Relaxed structures: R-3m NaTmS2(0001) on I-42d CuGaSe2(101)

8 cells of NaTmS2(0001) on 3 of CuGaSe2(101), with [1-100] along [11-1]; the film is strained by +0.7% and −1.9% in the plane and +0.6% along its normal. The learned potential PET-MAD placed the film on the substrate, for up to three pairs of terminations. DFT then relaxed up to 6 Å on each side of the interface, with the rest of the substrate held and the rest of the film rigid, and the same atoms of each slab alone.

The interface (30 Cu, 30 Ga, 24 Na, 48 S, 60 Se and 24 Tm atoms), relaxed in r2SCAN+rVV10:
216
Lattice="-2.7971 6.1885 0 -13.9858 -6.1885 0 0 0 60.48" pbc="T T F"
Se -15.368 -0.883 7.687
Se -9.774 -0.883 7.687
Se -4.179 -0.883 7.687
Se -12.672 -3.274 8.698
Se -9.874 2.914 8.698
Se -4.28 2.914 8.698
Ga -14.379 0.838 8.876
Ga -8.784 0.838 8.876
Ga -3.19 0.838 8.876
Ga -11.201 -1.532 9.472
Ga -5.606 -1.532 9.472
Ga -2.809 4.657 9.472
Se -12.502 0.423 10.251
Se -6.907 0.423 10.251
Se -1.313 0.423 10.251
Cu -13.873 -3.852 10.692
Cu -11.076 2.336 10.692
Cu -5.482 2.336 10.692
Se -15.382 -2.083 11.389
Se -9.787 -2.083 11.389
Se -6.99 4.105 11.389
Cu -14.018 -0.21 12.004
Cu -8.424 -0.21 12.004
Cu -2.829 -0.21 12.004
Se -12.592 -4.522 12.623
Se -9.795 1.666 12.623
Se -4.201 1.666 12.623
Ga -11.189 -2.662 13.264
Ga -8.392 3.527 13.264
Ga -2.797 3.527 13.264
Se -12.609 -0.798 13.888
Se -7.015 -0.798 13.888
Se -4.217 5.39 13.888
Ga -13.986 -5.124 14.511
Ga -11.189 1.065 14.511
Ga -5.594 1.065 14.511
Se -9.79 -3.251 15.154
Se -6.993 2.938 15.154
Se -1.399 2.938 15.154
Cu -13.986 -1.397 15.759
Cu -8.392 -1.397 15.759
Cu -5.594 4.791 15.759
Se -15.363 0.466 16.383
Se -9.768 0.466 16.383
Se -4.174 0.466 16.383
Cu -11.189 -3.859 17.006
Cu -8.392 2.329 17.006
Cu -2.797 2.329 17.006
Se -12.587 -2.006 17.611
Se -6.993 -2.006 17.611
Se -4.196 4.183 17.611
Ga -11.189 -0.133 18.254
Ga -5.594 -0.133 18.254
Ga -2.797 6.055 18.254
Se -12.609 1.73 18.878
Se -7.014 1.73 18.878
Se -1.42 1.73 18.878
Ga -13.986 -2.595 19.502
Ga -8.392 -2.595 19.502
Ga -5.594 3.593 19.502
Se -15.384 -0.722 20.145
Se -9.79 -0.722 20.145
Se -4.196 -0.722 20.145
Cu -13.986 1.131 20.749
Cu -8.392 1.131 20.749
Cu -2.797 1.131 20.749
Se -12.566 -3.194 21.373
Se -9.768 2.994 21.373
Se -4.174 2.994 21.373
Cu -11.189 -1.331 21.997
Cu -5.594 -1.331 21.997
Cu -2.797 4.858 21.997
Se -12.587 0.523 22.601
Se -6.993 0.523 22.601
Se -1.399 0.523 22.601
Ga -13.986 -3.793 23.244
Ga -11.189 2.396 23.244
Ga -5.594 2.396 23.244
Se -15.406 -1.93 23.868
Se -9.812 -1.93 23.868
Se -7.014 4.259 23.868
Ga -13.986 -0.066 24.492
Ga -8.392 -0.066 24.492
Ga -2.797 -0.066 24.492
Se -12.587 -4.382 25.135
Se -9.79 1.806 25.135
Se -4.196 1.806 25.135
Cu -11.189 -2.529 25.739
Cu -8.392 3.66 25.739
Cu -2.797 3.66 25.739
Se -12.566 -0.665 26.363
Se -6.971 -0.665 26.363
Se -4.174 5.523 26.363
Cu -14.008 -4.978 26.972
Cu -11.178 1.183 26.991
Cu -5.57 1.184 27.005
Se -9.78 -3.141 27.561
Se -6.965 3.045 27.585
Se -1.409 3.057 27.598
Ga -14.003 -1.275 28.24
Ga -8.374 -1.284 28.23
Ga -5.566 4.896 28.262
Se -12.637 -5.57 28.837
Se -9.736 0.631 28.82
Se -4.138 0.635 28.852
Ga -11.184 -3.708 29.457
Ga -8.22 2.425 29.58
Ga -2.626 2.433 29.632
Se -12.545 -1.798 30.135
Se -6.844 -1.794 30.077
Se -4.093 4.39 30.156
Cu -11.473 0.379 30.321
Cu -5.838 0.473 30.416
Cu -0.354 0.555 30.452
Cu -8.493 -3.124 30.844
Cu -5.597 3.021 31.199
Cu -13.975 -3.057 31.401
Se -10.177 -4.458 31.477
Se -7.354 1.69 31.678
Se -1.783 1.831 31.789
Na -4.313 5.458 33.536
Na -5.055 -2.213 33.588
Na -14.782 0.81 33.595
Na -11.273 2.408 33.728
S -12.928 -3.324 34.99
S -16.074 -1.017 34.984
S -2.429 1.302 35.048
S -5.585 3.632 34.977
S -9.422 -1.754 35.084
S -5.937 -0.218 35.051
S -12.567 0.537 35.055
S -9.068 2.105 35.067
Tm -14.207 -5.129 36.529
Tm -10.719 -3.571 36.546
Tm -13.847 -1.302 36.498
Tm -3.722 -0.487 36.54
Tm -10.347 0.256 36.545
Tm -6.846 1.806 36.518
Tm -3.356 3.343 36.492
Tm -7.219 -2.015 36.579
S -15.141 -3.086 38.014
S -11.66 -1.541 38.039
S -14.787 0.757 38.016
S -4.64 1.565 38.025
S -11.293 2.318 38.049
S -7.771 3.865 38.04
S -4.282 5.396 38.012
S -8.139 0.031 38.059
Na -12.918 -3.358 39.825
Na -9.422 -1.811 39.825
Na -16.065 -1.038 39.825
Na -5.925 -0.264 39.825
Na -12.569 0.51 39.825
Na -2.429 1.283 39.825
Na -9.072 2.057 39.825
Na -5.576 3.604 39.825
S -14.201 -5.152 41.617
S -10.705 -3.604 41.617
S -7.208 -2.057 41.617
S -13.852 -1.284 41.617
S -3.712 -0.51 41.617
S -10.355 0.263 41.617
S -6.859 1.81 41.617
S -3.362 3.357 41.617
Tm -15.133 -3.1 43.12
Tm -11.637 -1.553 43.12
Tm -8.14 -0.006 43.12
Tm -14.784 0.767 43.12
Tm -4.644 1.541 43.12
Tm -11.287 2.315 43.12
Tm -7.791 3.862 43.12
Tm -4.294 5.409 43.12
S -12.917 -3.37 44.623
S -9.421 -1.822 44.623
S -16.064 -1.049 44.623
S -5.924 -0.275 44.623
S -12.568 0.498 44.623
S -2.428 1.272 44.623
S -9.071 2.045 44.623
S -5.575 3.592 44.623
Na -14.2 -5.163 46.415
Na -10.704 -3.616 46.415
Na -7.207 -2.069 46.415
Na -13.851 -1.295 46.415
Na -3.711 -0.522 46.415
Na -10.354 0.252 46.415
Na -6.858 1.799 46.415
Na -3.361 3.346 46.415
S -15.122 -3.127 48.2
S -11.626 -1.58 48.2
S -8.129 -0.033 48.2
S -14.791 0.781 48.204
S -4.633 1.514 48.2
S -11.295 2.328 48.204
S -7.799 3.875 48.204
S -4.302 5.422 48.204
Tm -16.055 -1.076 49.718
Tm -12.558 0.472 49.718
Tm -9.062 2.019 49.718
Tm -5.566 3.566 49.718
Tm -12.924 -3.357 49.778
Tm -9.427 -1.81 49.778
Tm -5.931 -0.263 49.778
Tm -2.435 1.284 49.778
S -14.192 -5.205 51.321
S -10.695 -3.658 51.321
S -7.199 -2.111 51.321
S -13.851 -1.327 51.275
S -3.703 -0.564 51.321
S -10.355 0.22 51.275
S -6.858 1.767 51.275
S -3.362 3.314 51.275
Na -14.764 0.683 52.701
Na -11.267 2.23 52.701
Na -7.771 3.777 52.701
Na -4.274 5.324 52.701

The strained slab of R-3m NaTmS2(0001) alone (24 Na, 48 S and 24 Tm atoms), relaxed in r2SCAN+rVV10:
96
Lattice="-2.7971 6.1885 0 -13.9858 -6.1885 0 0 0 33.6" pbc="T T F"
Na -14.796 0.846 7.302
Na -11.3 2.393 7.302
Na -7.803 3.94 7.302
Na -4.307 5.487 7.302
S -12.914 -3.329 8.725
S -9.418 -1.782 8.725
S -16.065 -1.007 8.68
S -5.921 -0.235 8.725
S -12.569 0.54 8.68
S -2.425 1.312 8.725
S -9.072 2.087 8.68
S -5.576 3.634 8.68
Tm -14.206 -5.125 10.229
Tm -10.71 -3.578 10.229
Tm -7.213 -2.031 10.229
Tm -13.837 -1.303 10.179
Tm -3.717 -0.484 10.229
Tm -10.341 0.244 10.179
Tm -6.845 1.792 10.179
Tm -3.348 3.339 10.18
S -15.137 -3.079 11.704
S -11.64 -1.532 11.704
S -8.144 0.015 11.704
S -14.77 0.752 11.703
S -4.647 1.563 11.704
S -11.273 2.3 11.703
S -7.777 3.847 11.703
S -4.28 5.394 11.703
Na -12.913 -3.364 13.503
Na -9.416 -1.816 13.503
Na -16.059 -1.043 13.503
Na -5.92 -0.269 13.503
Na -12.563 0.504 13.503
Na -2.423 1.278 13.503
Na -9.067 2.051 13.503
Na -5.57 3.598 13.503
S -14.196 -5.157 15.295
S -10.699 -3.61 15.295
S -7.203 -2.063 15.295
S -13.846 -1.289 15.295
S -3.706 -0.516 15.295
S -10.35 0.258 15.295
S -6.853 1.805 15.295
S -3.357 3.352 15.295
Tm -15.128 -3.106 16.798
Tm -11.631 -1.559 16.798
Tm -8.135 -0.011 16.798
Tm -14.778 0.762 16.798
Tm -4.638 1.536 16.798
Tm -11.282 2.309 16.798
Tm -7.785 3.856 16.798
Tm -4.289 5.403 16.798
S -12.912 -3.375 18.301
S -9.415 -1.828 18.301
S -16.058 -1.054 18.301
S -5.919 -0.281 18.301
S -12.562 0.493 18.301
S -2.422 1.266 18.301
S -9.066 2.04 18.301
S -5.569 3.587 18.301
Na -14.195 -5.168 20.093
Na -10.698 -3.621 20.093
Na -7.202 -2.074 20.093
Na -13.845 -1.301 20.093
Na -3.705 -0.527 20.093
Na -10.349 0.246 20.093
Na -6.852 1.793 20.093
Na -3.356 3.341 20.093
S -15.116 -3.133 21.878
S -11.62 -1.586 21.878
S -8.123 -0.039 21.878
S -14.786 0.775 21.882
S -4.627 1.508 21.878
S -11.289 2.322 21.882
S -7.793 3.869 21.882
S -4.296 5.416 21.882
Tm -16.049 -1.081 23.397
Tm -12.553 0.466 23.397
Tm -9.056 2.013 23.397
Tm -5.56 3.56 23.397
Tm -12.918 -3.363 23.456
Tm -9.422 -1.816 23.456
Tm -5.925 -0.269 23.456
Tm -2.429 1.279 23.456
S -14.186 -5.21 24.999
S -10.69 -3.663 24.999
S -7.194 -2.116 24.999
S -13.845 -1.333 24.953
S -3.697 -0.569 24.999
S -10.349 0.215 24.953
S -6.853 1.762 24.953
S -3.356 3.309 24.953
Na -14.758 0.678 26.379
Na -11.262 2.225 26.379
Na -7.765 3.772 26.379
Na -4.269 5.319 26.379

The interface (30 Cu, 30 Ga, 24 Na, 48 S, 60 Se and 24 Tm atoms), relaxed in r2SCAN+rVV10:
216
Lattice="-2.7971 6.1885 0 -13.9858 -6.1885 0 0 0 60.48" pbc="T T F"
Se -12.968 1.667 7.666
Se -7.374 1.667 7.666
Se -1.78 1.667 7.666
Cu -14.066 -5.806 8.356
Cu -11.269 0.382 8.356
Cu -5.675 0.382 8.356
Cu -14.308 -3.24 8.951
Cu -8.714 -3.24 8.951
Cu -5.917 2.949 8.951
Se -15.28 -0.962 9.249
Se -9.686 -0.962 9.249
Se -4.092 -0.962 9.249
Ga -13.901 1.01 9.757
Ga -8.307 1.01 9.757
Ga -2.712 1.01 9.757
Se -12.566 -3.348 10.502
Se -9.768 2.841 10.502
Se -4.174 2.84 10.502
Ga -11.184 -1.436 11.099
Ga -5.59 -1.436 11.099
Ga -2.793 4.752 11.099
Se -12.591 0.419 11.737
Se -6.996 0.419 11.737
Se -1.402 0.419 11.737
Cu -13.991 -3.923 12.341
Cu -11.194 2.265 12.341
Cu -5.6 2.265 12.341
Se -15.363 -2.063 12.964
Se -9.768 -2.063 12.964
Se -6.971 4.126 12.964
Cu -13.986 -0.2 13.588
Cu -8.392 -0.199 13.588
Cu -2.797 -0.199 13.588
Se -12.587 -4.535 14.193
Se -9.79 1.654 14.193
Se -4.196 1.654 14.193
Ga -11.189 -2.662 14.836
Ga -8.392 3.527 14.836
Ga -2.797 3.527 14.836
Se -12.609 -0.798 15.459
Se -7.015 -0.798 15.459
Se -4.217 5.39 15.459
Ga -13.986 -5.124 16.083
Ga -11.189 1.065 16.083
Ga -5.594 1.065 16.083
Se -9.79 -3.251 16.726
Se -6.993 2.938 16.726
Se -1.399 2.938 16.726
Cu -13.986 -1.397 17.331
Cu -8.392 -1.397 17.331
Cu -5.594 4.791 17.331
Se -15.363 0.466 17.954
Se -9.768 0.466 17.954
Se -4.174 0.466 17.954
Cu -11.189 -3.859 18.578
Cu -8.392 2.329 18.578
Cu -2.797 2.329 18.578
Se -12.587 -2.006 19.183
Se -6.993 -2.006 19.183
Se -4.196 4.183 19.183
Ga -11.189 -0.133 19.826
Ga -5.594 -0.133 19.826
Ga -2.797 6.055 19.826
Se -12.609 1.73 20.45
Se -7.014 1.73 20.45
Se -1.42 1.73 20.45
Ga -13.986 -2.595 21.073
Ga -8.392 -2.595 21.073
Ga -5.594 3.593 21.073
Se -15.384 -0.722 21.717
Se -9.79 -0.722 21.717
Se -4.196 -0.722 21.717
Cu -13.986 1.131 22.321
Cu -8.392 1.131 22.321
Cu -2.797 1.131 22.321
Se -12.566 -3.194 22.945
Se -9.768 2.994 22.945
Se -4.174 2.994 22.945
Cu -11.189 -1.331 23.569
Cu -5.594 -1.331 23.569
Cu -2.797 4.858 23.569
Se -12.587 0.523 24.173
Se -6.993 0.523 24.173
Se -1.399 0.523 24.173
Ga -13.986 -3.793 24.816
Ga -11.189 2.396 24.816
Ga -5.594 2.396 24.816
Se -15.406 -1.93 25.44
Se -9.812 -1.93 25.44
Se -7.014 4.259 25.44
Ga -13.986 -0.066 26.064
Ga -8.392 -0.066 26.064
Ga -2.797 -0.066 26.064
Se -12.605 -4.401 26.719
Se -9.783 1.794 26.711
Se -4.183 1.807 26.718
Cu -11.211 -2.538 27.333
Cu -8.388 3.654 27.322
Cu -2.794 3.678 27.342
Se -12.592 -0.67 27.948
Se -6.942 -0.632 27.905
Se -4.189 5.539 27.963
Cu -11.049 1.059 28.628
Cu -13.903 -5.041 28.663
Cu -5.474 1.15 28.655
Se -9.644 -3.187 29.014
Se -15.319 -3.136 29.142
Se -6.905 3.04 29.094
Ga -8.404 -1.189 29.742
Ga -13.977 -1.197 29.896
Ga -2.769 -1.21 29.905
Ga -11.585 -3.517 30.296
Ga -8.75 2.524 30.464
Se -9.88 0.482 30.629
Se -4.258 0.548 30.64
Se -15.436 0.578 30.625
Ga -3.192 2.663 30.559
Se -7.063 -1.937 31.549
Se -12.492 -1.849 31.638
Se -4.324 4.252 31.791
Na -12.577 -4.063 33.661
Na -9.024 -2.482 33.66
Na -5.477 -0.828 33.665
Na -2.013 0.597 33.653
S -13.801 -5.878 35.095
S -10.31 -4.322 35.055
S -6.783 -2.753 35.1
S -13.447 -2.001 35.127
S -3.297 -1.218 35.091
S -9.944 -0.45 35.101
S -6.453 1.12 35.121
S -2.946 2.642 35.08
Tm -14.73 -3.8 36.615
Tm -11.232 -2.246 36.603
Tm -7.74 -0.696 36.607
Tm -14.362 0.03 36.572
Tm -4.246 0.852 36.612
Tm -10.865 1.582 36.553
Tm -7.377 3.132 36.583
Tm -3.874 4.669 36.576
S -12.499 -4.101 38.089
S -9.006 -2.556 38.084
S -15.663 -1.755 38.094
S -5.507 -0.994 38.097
S -12.162 -0.199 38.087
S -2.014 0.541 38.091
S -8.675 1.345 38.097
S -5.166 2.893 38.099
Na -13.789 -5.899 39.884
Na -10.293 -4.352 39.884
Na -6.796 -2.805 39.884
Na -13.44 -2.031 39.884
Na -3.3 -1.258 39.884
Na -9.943 -0.484 39.884
Na -6.447 1.063 39.884
Na -2.95 2.61 39.884
S -14.723 -3.825 41.675
S -11.226 -2.278 41.675
S -7.73 -0.731 41.675
S -14.373 0.043 41.675
S -4.234 0.816 41.675
S -10.877 1.59 41.675
S -7.38 3.137 41.675
S -3.884 4.684 41.675
Tm -12.508 -4.094 43.178
Tm -9.012 -2.547 43.178
Tm -15.655 -1.774 43.178
Tm -5.515 -1 43.178
Tm -12.158 -0.227 43.178
Tm -2.019 0.547 43.178
Tm -8.662 1.321 43.178
Tm -5.165 2.868 43.178
S -13.788 -5.911 44.681
S -10.292 -4.364 44.681
S -6.795 -2.817 44.681
S -13.439 -2.043 44.681
S -3.299 -1.269 44.681
S -9.942 -0.496 44.681
S -6.446 1.051 44.681
S -2.949 2.598 44.681
Na -14.722 -3.837 46.473
Na -11.225 -2.289 46.473
Na -7.729 -0.742 46.473
Na -14.372 0.031 46.473
Na -4.232 0.805 46.473
Na -10.876 1.578 46.473
Na -7.379 3.125 46.473
Na -3.883 4.673 46.473
S -12.516 -4.081 48.263
S -9.019 -2.534 48.263
S -15.643 -1.801 48.258
S -5.523 -0.987 48.263
S -12.147 -0.254 48.258
S -2.026 0.56 48.263
S -8.651 1.293 48.258
S -5.154 2.84 48.258
Tm -13.779 -5.937 49.777
Tm -10.283 -4.39 49.777
Tm -6.786 -2.843 49.777
Tm -13.445 -2.031 49.836
Tm -3.29 -1.296 49.777
Tm -9.949 -0.484 49.836
Tm -6.452 1.063 49.836
Tm -2.956 2.611 49.836
S -14.373 -0.001 51.334
S -10.876 1.547 51.334
S -7.38 3.094 51.334
S -3.883 4.641 51.334
S -14.714 -3.878 51.379
S -11.217 -2.331 51.379
S -7.721 -0.784 51.379
S -4.224 0.763 51.379
Na -12.488 -4.179 52.759
Na -8.992 -2.632 52.759
Na -5.495 -1.085 52.759
Na -1.999 0.462 52.759
